Relaxed structures from a DFT study of one Ag atom on free-standing graphene with a six-atom hole (one ring) whose 6 rim atoms are replaced by O

They can include metastable forms and reference structures, such as a clean host or a free molecule. Learned potentials proposed many of the starting structures, and made any amorphous part.

A slab (AgC60O6, net moment 1 μB), relaxed in r2SCAN+rVV10:
67
Lattice="14.7285 0 0 -7.3642 12.7552 0 0 0 14" pbc="T T F"
C 3.639 0.788 5.621
C 6.121 0.791 5.621
C 8.602 0.79 5.622
C 11.083 0.788 5.622
O 2.443 1.495 5.619
C 4.884 1.485 5.621
C 7.361 1.503 5.62
C 9.839 1.486 5.622
O 12.279 1.496 5.621
O -0.003 2.909 5.621
C 2.427 2.885 5.618
C 4.895 2.911 5.619
C 7.362 2.911 5.618
C 9.828 2.912 5.621
C 12.294 2.886 5.622
C -1.214 3.59 5.622
C 1.208 3.59 5.62
C 3.653 3.613 5.616
C 6.122 3.618 5.616
C 8.602 3.619 5.619
C 11.068 3.615 5.622
C -1.232 5.017 5.622
C 1.225 5.016 5.619
C 3.668 5.031 5.619
C 6.131 5.046 5.618
C 8.596 5.047 5.619
C 11.052 5.033 5.622
C -2.452 5.74 5.623
C -0.003 5.739 5.622
C 2.445 5.74 5.618
C 4.909 5.751 5.631
C 7.363 5.767 5.617
C 9.814 5.751 5.621
C -2.455 7.171 5.624
C -0.003 7.155 5.623
C 2.449 7.172 5.621
C 4.912 7.187 5.619
C 7.362 7.184 5.62
C 9.811 7.183 5.622
C -3.693 7.89 5.624
C -1.236 7.875 5.624
C 1.231 7.875 5.623
C 3.687 7.891 5.618
C 6.133 7.908 5.617
C 8.591 7.906 5.622
C -3.71 9.308 5.624
C -1.243 9.303 5.624
C 1.237 9.303 5.623
C 3.704 9.309 5.62
C 6.151 9.334 5.619
C 8.573 9.333 5.622
C -4.936 10.037 5.623
C -2.469 10.011 5.624
C -0.003 10.012 5.624
C 2.463 10.012 5.622
C 4.93 10.038 5.621
O 7.362 10.015 5.62
O -4.921 11.427 5.622
C -2.481 11.437 5.623
C -0.003 11.419 5.623
C 2.475 11.437 5.622
O 4.915 11.427 5.622
C -3.725 12.135 5.622
C -1.244 12.132 5.623
C 1.238 12.132 5.623
C 3.719 12.135 5.622
Ag 4.915 5.742 8.384

A slab (AgC60O6, net moment 1 μB), relaxed in r2SCAN+rVV10:
67
Lattice="14.7285 0 0 -7.3642 12.7552 0 0 0 14" pbc="T T F"
Ag 7.363 12.75 6.276
C 3.642 0.697 7.711
C 6.122 0.701 7.703
C 8.604 0.701 7.703
C 11.084 0.697 7.711
O 2.444 1.406 7.724
C 4.885 1.396 7.706
C 7.363 1.414 7.703
C 9.84 1.396 7.706
O 12.282 1.406 7.724
O -0.001 2.818 7.724
C 2.43 2.798 7.711
C 4.897 2.822 7.706
C 7.363 2.822 7.703
C 9.829 2.822 7.705
C 12.296 2.798 7.712
C -1.214 3.501 7.711
C 1.211 3.501 7.711
C 3.656 3.525 7.706
C 6.123 3.53 7.704
C 8.603 3.53 7.704
C 11.07 3.525 7.706
C -1.23 4.927 7.706
C 1.228 4.927 7.706
C 3.673 4.944 7.704
C 11.053 4.944 7.704
C 6.129 4.958 7.703
C 8.596 4.958 7.703
C -0.001 5.65 7.705
C -2.451 5.651 7.704
C 2.448 5.651 7.704
C 4.911 5.662 7.703
C 7.363 5.678 7.704
C 9.815 5.662 7.703
C -2.454 7.082 7.703
C -0.001 7.066 7.703
C 2.451 7.082 7.703
C 4.913 7.093 7.704
C 7.363 7.093 7.706
C 9.812 7.093 7.704
C -3.692 7.8 7.704
C -1.235 7.786 7.703
C 1.232 7.785 7.703
C 3.689 7.8 7.704
C 6.134 7.817 7.706
C 8.592 7.816 7.706
C -3.708 9.219 7.706
C -1.241 9.214 7.703
C 1.238 9.213 7.703
C 3.705 9.219 7.706
C 6.15 9.242 7.711
C 8.575 9.242 7.712
C -4.935 9.946 7.711
C -2.467 9.921 7.705
C -0.001 9.922 7.703
C 2.465 9.921 7.705
C 4.932 9.946 7.711
O 7.363 9.926 7.724
O -4.92 11.338 7.724
C -2.479 11.347 7.706
C -0.001 11.329 7.702
C 2.476 11.347 7.706
O 4.917 11.338 7.724
C -3.722 12.046 7.711
C -1.242 12.043 7.703
C 1.24 12.042 7.703
C 3.719 12.046 7.711

A slab (AgC60O6, net moment 0.7 μB), relaxed in r2SCAN+rVV10:
67
Lattice="14.7285 0 0 -7.3642 12.7552 0 0 0 14" pbc="T T F"
C 3.651 0.695 7.028
C 6.126 0.701 7.029
C 8.604 0.702 7.028
C 11.08 0.696 7.025
O 2.445 1.405 7.025
C 4.89 1.397 7.027
C 7.366 1.413 7.028
C 9.841 1.398 7.025
O 12.285 1.406 7.019
O 0.001 2.815 7.025
C 2.432 2.803 7.026
C 4.9 2.823 7.026
C 7.365 2.823 7.024
C 9.83 2.823 7.023
C 12.297 2.804 7.023
C -1.217 3.505 7.026
C 1.219 3.504 7.026
C 3.662 3.526 7.026
C 6.127 3.531 7.024
C 8.603 3.531 7.023
C 11.069 3.526 7.024
C -1.228 4.93 7.027
C 1.229 4.93 7.027
C 3.676 4.945 7.027
C 11.055 4.946 7.026
C 6.133 4.958 7.024
C 8.597 4.958 7.024
C -2.449 5.652 7.027
C 0.001 5.65 7.028
C 2.451 5.651 7.028
C 4.913 5.662 7.027
C 7.366 5.676 7.024
C 9.818 5.662 7.025
C -2.452 7.082 7.028
C 0.001 7.068 7.028
C 2.454 7.082 7.028
C 4.916 7.093 7.027
C 7.365 7.094 7.025
C 9.815 7.093 7.027
C -3.688 7.799 7.028
C -1.231 7.786 7.028
C 1.234 7.786 7.028
C 3.691 7.8 7.028
C 6.138 7.814 7.026
C 8.594 7.815 7.025
C -3.703 9.219 7.028
C -1.237 9.213 7.029
C 1.239 9.213 7.028
C 3.705 9.219 7.027
C 6.148 9.241 7.026
C 8.583 9.24 7.026
C -4.931 9.94 7.027
C -2.464 9.921 7.029
C 0.001 9.921 7.029
C 2.467 9.921 7.028
C 4.935 9.941 7.026
O 7.366 9.929 7.024
O -4.919 11.339 7.03
C -2.475 11.346 7.03
C 0.001 11.331 7.03
C 2.477 11.346 7.029
O 4.922 11.34 7.024
C -3.713 12.048 7.029
C -1.238 12.042 7.03
C 1.241 12.043 7.03
C 3.716 12.049 7.027
Ag -7.363 12.751 6.97

A slab (AgC60O6, net moment 1 μB), relaxed in r2SCAN+rVV10:
67
Lattice="14.7285 0 0 -7.3642 12.7552 0 0 0 14" pbc="T T F"
C 3.642 0.697 6.296
C 6.122 0.701 6.302
C 8.604 0.701 6.298
C 11.083 0.697 6.288
O 2.444 1.406 6.283
C 4.885 1.396 6.301
C 7.363 1.414 6.301
C 9.84 1.396 6.294
O 12.282 1.406 6.277
O -0.001 2.818 6.282
C 2.429 2.798 6.296
C 4.897 2.822 6.301
C 7.363 2.822 6.301
C 9.829 2.822 6.296
C 12.296 2.798 6.29
C -1.214 3.501 6.292
C 1.211 3.501 6.295
C 3.656 3.525 6.301
C 6.123 3.53 6.302
C 8.603 3.53 6.299
C 11.069 3.525 6.296
C -1.23 4.927 6.298
C 1.228 4.927 6.3
C 3.673 4.944 6.302
C 11.053 4.944 6.3
C 6.129 4.958 6.301
C 8.596 4.958 6.3
C -0.001 5.65 6.3
C -2.451 5.651 6.301
C 2.448 5.651 6.302
C 4.911 5.662 6.302
C 7.363 5.678 6.3
C 9.815 5.662 6.301
C -2.454 7.082 6.302
C -0.001 7.066 6.302
C 2.451 7.082 6.301
C 4.913 7.093 6.299
C 7.363 7.093 6.297
C 9.812 7.093 6.301
C -3.692 7.8 6.302
C -1.235 7.785 6.302
C 1.232 7.785 6.301
C 3.689 7.8 6.299
C 6.134 7.816 6.296
C 8.592 7.816 6.298
C -3.708 9.218 6.3
C -1.241 9.213 6.302
C 1.238 9.213 6.299
C 3.705 9.219 6.295
C 6.15 9.242 6.289
C 8.575 9.242 6.292
C -4.935 9.946 6.294
C -2.467 9.921 6.301
C -0.001 9.922 6.301
C 2.465 9.921 6.296
C 4.932 9.946 6.288
O 7.363 9.926 6.277
O -4.92 11.337 6.282
C -2.479 11.347 6.301
C -0.001 11.329 6.301
C 2.476 11.347 6.294
O 4.917 11.338 6.278
C -3.722 12.046 6.296
C -1.242 12.042 6.302
C 1.239 12.042 6.298
C 3.719 12.046 6.288
Ag -7.362 12.751 7.723

A slab (C60O6), relaxed in r2SCAN+rVV10:
66
Lattice="14.7285 0 0 -7.3642 12.7552 0 0 0 14" pbc="T T F"
C 3.641 0.692 6.999
C 6.122 0.694 6.997
C 8.604 0.694 6.999
C 11.084 0.692 7.003
O 2.446 1.4 7.002
C 4.886 1.389 6.998
C 7.363 1.408 6.998
C 9.84 1.389 7.002
O 12.28 1.4 7.007
O -0.001 2.813 7.006
C 2.43 2.79 7.002
C 4.897 2.815 6.999
C 7.363 2.815 6.999
C 9.829 2.815 7.002
C 12.296 2.79 7.005
C -1.213 3.494 7.004
C 1.21 3.494 7.004
C 3.656 3.518 7.001
C 6.123 3.523 6.999
C 8.603 3.523 7
C 11.07 3.518 7.003
C -1.231 4.92 7.001
C 1.228 4.92 7.002
C 3.673 4.937 7
C 11.053 4.937 7
C 6.129 4.951 6.998
C 8.596 4.951 6.999
C -2.451 5.644 6.999
C -0.001 5.643 7
C 2.448 5.644 7
C 4.911 5.655 6.999
C 7.363 5.671 6.998
C 9.815 5.655 6.998
C -2.453 7.075 6.996
C -0.001 7.059 6.997
C 2.451 7.075 6.998
C 4.913 7.086 6.998
C 7.363 7.087 6.997
C 9.812 7.086 6.996
C -3.692 7.793 6.995
C -1.235 7.779 6.995
C 1.232 7.779 6.997
C 3.689 7.793 6.998
C 6.134 7.81 6.998
C 8.592 7.81 6.996
C -3.708 9.212 6.994
C -1.241 9.207 6.993
C 1.239 9.207 6.996
C 3.706 9.211 6.998
C 6.152 9.236 6.998
C 8.574 9.236 6.996
C -4.934 9.94 6.995
C -2.467 9.915 6.993
C -0.001 9.915 6.994
C 2.465 9.915 6.997
C 4.932 9.94 7
O 7.363 9.917 6.998
O -4.919 11.33 6.996
C -2.479 11.341 6.994
C -0.001 11.322 6.995
C 2.476 11.341 6.999
O 4.916 11.33 7.002
C -3.723 12.038 6.996
C -1.242 12.036 6.995
C 1.24 12.036 6.997
C 3.72 12.038 7.001
